Relaxed surfaces of GaGe2Bi (I-42d)

Miller indices refer to the conventional cell with roughly a = 6.1 Å, c = 12.3 Å. A slab's termination, or an adsorbate's site, needn't be the most stable one. Unless it was free, the lattice is the bulk crystal's, which may come from another functional.

A (112) slab (6 Bi, 6 Ga and 12 Ge atoms), relaxed in RPBE with the first 16 atoms held:
24
Lattice="7.5997 0 0 0 8.7421 0 0 0 22.6466" pbc="T T F"
Bi 0 0.053 5.607
Bi 3.8 2.132 5.607
Ga 7.537 4.286 6.552
Ga 3.737 6.642 6.552
Ge 2.513 4.395 6.691
Ge 6.313 6.533 6.691
Ge 2.46 0.049 6.991
Ge 6.26 2.136 6.991
Ga 2.572 0 9.556
Ga 6.371 2.186 9.556
Bi 2.572 4.371 9.556
Bi 6.371 6.557 9.556
Ge 5.001 0.173 10.308
Ge 1.201 2.013 10.308
Ge 5.199 4.198 10.591
Ge 1.4 6.729 10.591
Ge 6.194 4.559 12.92
Ge 1.849 5.799 12.969
Bi 4.599 8.064 13.042
Bi 0.873 2.765 13.058
Ga 7.268 6.961 13.451
Ga 4.921 2.743 14.09
Ge 7.014 0.513 14.637
Ge 4.678 0.765 15.555
